Relaxed point defects in MgSe (F-43m)

Each is one defect in a periodic cell, named by the atoms that it adds and removes. Nearby atoms may have rearranged, and its site needn't be the most stable one. Unless it was free, the lattice is the bulk crystal's, which may come from another functional.

One Mg vacancy (Mg26Se27), relaxed in r2SCAN+rVV10:
53
Lattice="-8.8924 0 8.8924 0 8.8924 8.8924 -8.8924 8.8924 0" pbc="T T T"
Mg -5.737 5.861 0.133
Mg -6.021 8.705 2.73
Mg -5.911 2.978 2.973
Mg -0.206 3.501 3.5
Se -4.392 4.45 4.445
Se -7.467 7.35 4.355
Se -10.277 10.399 4.422
Mg -5.741 0.13 5.866
Mg -11.814 5.904 5.909
Mg -5.992 5.883 5.883
Mg -8.805 8.881 5.908
Mg -3.151 8.97 5.884
Mg -11.751 11.924 5.926
Mg -5.937 11.897 5.979
Mg -0.117 6.37 6.362
Se -7.47 4.356 7.345
Se -10.284 7.374 7.371
Se -4.559 7.375 7.376
Se -13.126 10.393 7.377
Se -7.413 10.399 7.436
Se -10.377 13.422 7.486
Mg -6.019 2.731 8.697
Mg -8.81 5.903 8.88
Mg -11.701 8.874 8.874
Mg -5.915 8.903 8.911
Mg -8.874 11.902 8.921
Mg -3.149 5.886 8.976
Se -16.352 9.475 9.464
Se -10.467 16.233 10.272
Se -10.282 4.421 10.396
Se -13.129 7.382 10.389
Se -7.418 7.43 10.398
Se -10.351 10.41 10.405
Se -4.439 10.394 10.394
Se -13.626 13.186 10.352
Se -7.38 13.376 10.391
Mg -11.77 17.753 11.75
Mg -11.998 11.815 11.816
Mg -9.054 14.815 11.771
Mg -11.755 5.927 11.918
Mg -5.944 5.971 11.901
Mg -8.873 8.924 11.897
Se -13.621 10.354 13.188
Se -10.463 13.266 13.273
Se -13.27 16.321 13.326
Se -10.378 7.49 13.411
Se -7.374 10.393 13.367
Se -16.3 13.707 13.713
Mg -9.05 11.759 14.815
Se -10.454 10.249 16.229
Se -13.261 13.321 16.332
Se -15.977 16.659 16.662
Mg -11.758 11.73 17.753

One Mg vacancy (Mg26Se27, charge +2), loosely relaxed in r2SCAN+rVV10:
53
Lattice="-8.8924 0 8.8924 0 8.8924 8.8924 -8.8924 8.8924 0" pbc="T T T"
Mg -3.014 2.971 0.06
Mg -3.049 0.073 3.03
Mg -5.938 3.009 2.958
Mg -0.302 3.275 3.274
Mg -5.611 8.575 3.282
Se -4.437 4.469 4.456
Se -7.457 7.416 4.459
Se -10.374 10.358 4.485
Mg -5.863 0.069 5.843
Mg -8.837 2.967 5.88
Mg -11.836 5.92 5.946
Mg -5.949 5.933 5.93
Mg -2.964 8.837 5.93
Mg -11.838 11.882 5.948
Mg -8.879 8.908 5.994
Mg -5.929 11.84 5.974
Se -7.452 4.462 7.413
Se -10.371 7.413 7.413
Se -4.469 7.405 7.414
Se -13.3 10.357 7.41
Se -7.404 10.384 7.436
Se -10.362 13.361 7.423
Se -0.354 8.5 8.539
Mg -5.621 3.273 8.589
Mg -2.971 5.938 8.884
Mg -8.879 5.991 8.906
Mg -11.791 8.907 8.906
Mg -5.931 8.899 8.906
Mg -8.883 11.867 8.902
Mg -5.901 14.776 8.897
Se -10.371 4.464 10.336
Se -13.324 7.416 10.33
Se -7.4 7.424 10.385
Se -10.349 10.384 10.381
Se -4.473 10.394 10.394
Se -13.331 13.337 10.422
Se -7.417 13.374 10.368
Se -10.522 16.257 10.526
Mg -11.854 5.934 11.839
Mg -5.93 5.967 11.855
Mg -8.879 8.899 11.855
Mg -11.812 11.84 11.855
Mg -8.888 14.778 11.881
Se -10.37 7.405 13.319
Se -7.392 10.392 13.315
Se -16.254 13.339 13.349
Se -13.317 10.4 13.36
Se -10.375 13.321 13.362
Se -13.317 16.276 13.357
Mg -8.898 5.94 14.817
Se -16.146 16.253 16.158
Se -10.43 10.427 16.254
Se -13.312 13.321 16.302

One Mg vacancy (Mg26Se27, charge +4), relaxed in r2SCAN+rVV10:
53
Lattice="-8.8924 0 8.8924 0 8.8924 8.8924 -8.8924 8.8924 0" pbc="T T T"
Mg -2.955 3.083 0.381
Mg -8.784 6.087 2.758
Mg -5.931 3.062 2.93
Mg -3.065 0.165 3.138
Mg -5.624 8.637 3.175
Mg -0.141 3.399 3.528
Se -4.452 4.524 4.447
Se -7.463 7.501 4.396
Se -10.345 10.44 4.515
Mg -8.753 3.429 5.343
Mg -5.842 0.166 5.75
Mg -3.173 8.615 5.798
Mg -11.79 6.001 5.899
Mg -6.015 5.969 5.892
Mg -2.973 3.053 5.96
Mg -8.861 8.965 5.996
Mg -0.098 6.035 6.112
Mg -5.83 11.843 6.072
Se -7.622 4.495 7.296
Se -10.36 7.464 7.383
Se -13.326 10.386 7.373
Se -7.403 10.441 7.448
Se -4.573 7.406 7.462
Se -10.443 13.418 7.504
Mg -5.937 3.106 8.496
Se -1.176 8.995 8.793
Mg -14.535 5.779 8.886
Mg -3.259 5.765 8.901
Mg -8.899 6.06 8.893
Mg -6.007 8.946 8.937
Se -16.658 8.997 8.932
Mg -11.786 8.951 8.854
Mg -8.895 11.911 8.896
Se -13.221 7.416 10.331
Se -10.383 10.438 10.344
Se -7.352 13.431 10.279
Se -7.432 7.455 10.405
Se -4.476 10.391 10.414
Se -13.664 13.192 10.375
Se -10.736 16.283 10.437
Se -10.169 4.476 10.478
Mg -11.933 11.855 11.729
Mg -8.927 8.957 11.795
Mg -11.779 5.951 11.88
Mg -6.001 5.989 11.885
Se -10.501 13.581 12.992
Se -7.454 10.449 13.27
Se -13.346 16.305 13.336
Se -10.309 7.459 13.376
Se -13.283 10.403 13.382
Se -16.168 13.531 13.665
Se -15.96 16.267 16.215
Se -13.014 13.21 16.311

One Mg vacancy (Mg26Se27, charge +1, atomic moments summing to 0.6 μB), relaxed in r2SCAN+rVV10:
53
Lattice="-8.8924 0 8.8924 0 8.8924 8.8924 -8.8924 8.8924 0" pbc="T T T"
Mg -2.897 2.932 0.054
Mg -6.048 8.709 2.722
Mg -2.904 0.064 2.938
Mg -5.904 2.978 2.982
Mg -0.198 3.524 3.521
Se -4.39 4.452 4.449
Se -7.453 7.362 4.376
Se -10.258 10.417 4.45
Mg -3.187 8.925 5.833
Mg -11.791 5.919 5.919
Mg -5.972 5.885 5.89
Mg -8.797 8.888 5.934
Mg -14.628 8.996 5.863
Mg -11.771 11.918 5.944
Mg -5.918 11.886 5.98
Mg -0.081 6.297 6.286
Se -7.456 4.371 7.36
Se -10.276 7.38 7.379
Se -4.548 7.389 7.386
Se -13.151 10.376 7.387
Se -7.397 10.408 7.438
Se -10.366 13.42 7.48
Mg -6.045 2.711 8.697
Mg -3.184 5.831 8.91
Mg -8.804 5.924 8.888
Mg -11.702 8.874 8.876
Mg -5.923 8.911 8.916
Mg -8.872 11.889 8.918
Mg -14.626 5.861 9.014
Se -16.463 9.411 9.404
Se -13.624 13.168 10.338
Se -10.27 4.454 10.419
Se -13.155 7.399 10.384
Se -7.402 7.434 10.402
Se -10.345 10.406 10.401
Se -4.434 10.4 10.394
Se -7.363 13.362 10.378
Se -10.562 16.146 10.413
Mg -11.997 11.795 11.795
Mg -8.948 14.766 11.821
Mg -11.774 5.951 11.921
Mg -5.921 5.972 11.88
Mg -8.872 8.92 11.884
Se -13.625 10.351 13.17
Se -10.467 13.257 13.267
Se -13.248 16.312 13.318
Se -10.371 7.495 13.416
Se -7.359 10.372 13.36
Se -16.254 13.7 13.7
Mg -8.95 11.801 14.775
Se -10.551 10.391 16.158
Se -13.249 13.331 16.32
Se -16.008 16.608 16.618

One Mg vacancy (Mg26Se27, charge +3, atomic moments summing to 0.6 μB), loosely relaxed in r2SCAN+rVV10:
53
Lattice="-8.8924 0 8.8924 0 8.8924 8.8924 -8.8924 8.8924 0" pbc="T T T"
Mg -3.028 2.992 0.089
Mg -5.91 5.873 0.067
Mg -3 5.895 2.923
Mg -3.039 0.08 2.999
Mg -8.823 5.874 2.984
Mg -0.271 3.301 3.306
Mg -5.572 8.619 3.321
Se -4.476 4.42 4.417
Se -7.441 7.434 4.44
Se -10.355 10.341 4.447
Mg -5.895 0.078 5.853
Mg -2.997 2.926 5.897
Mg -8.804 2.991 5.864
Mg -5.968 5.895 5.894
Mg -0.087 5.896 5.896
Mg -2.986 8.792 5.906
Mg -11.826 5.956 5.959
Mg -8.88 8.901 5.985
Mg -5.92 11.858 6.006
Se -7.441 4.448 7.432
Se -10.36 7.424 7.426
Se -4.488 7.38 7.381
Se -13.339 10.341 7.429
Se -7.405 10.379 7.416
Se -10.405 13.303 7.38
Mg -5.588 3.3 8.621
Mg -2.997 5.895 8.805
Se -0.116 8.78 8.779
Mg -8.878 5.985 8.906
Mg -11.803 8.901 8.905
Mg -5.956 8.873 8.875
Mg -8.915 11.828 8.872
Se -10.352 4.448 10.344
Se -13.347 7.434 10.344
Se -7.442 13.323 10.344
Se -7.402 7.416 10.383
Se -10.371 10.379 10.38
Se -4.477 10.356 10.352
Se -13.284 13.386 10.447
Se -10.421 16.294 10.363
Mg -8.911 8.873 11.828
Mg -5.963 11.836 11.821
Mg -5.923 5.995 11.863
Mg -11.781 11.858 11.866
Se -10.404 7.38 13.296
Se -7.433 10.355 13.307
Se -13.269 10.442 13.41
Se -16.231 13.387 13.394
Se -10.356 13.363 13.366
Se -13.313 16.31 13.363
Se -10.379 10.337 16.3
Se -13.311 13.363 16.322
Se -16.314 16.293 16.256
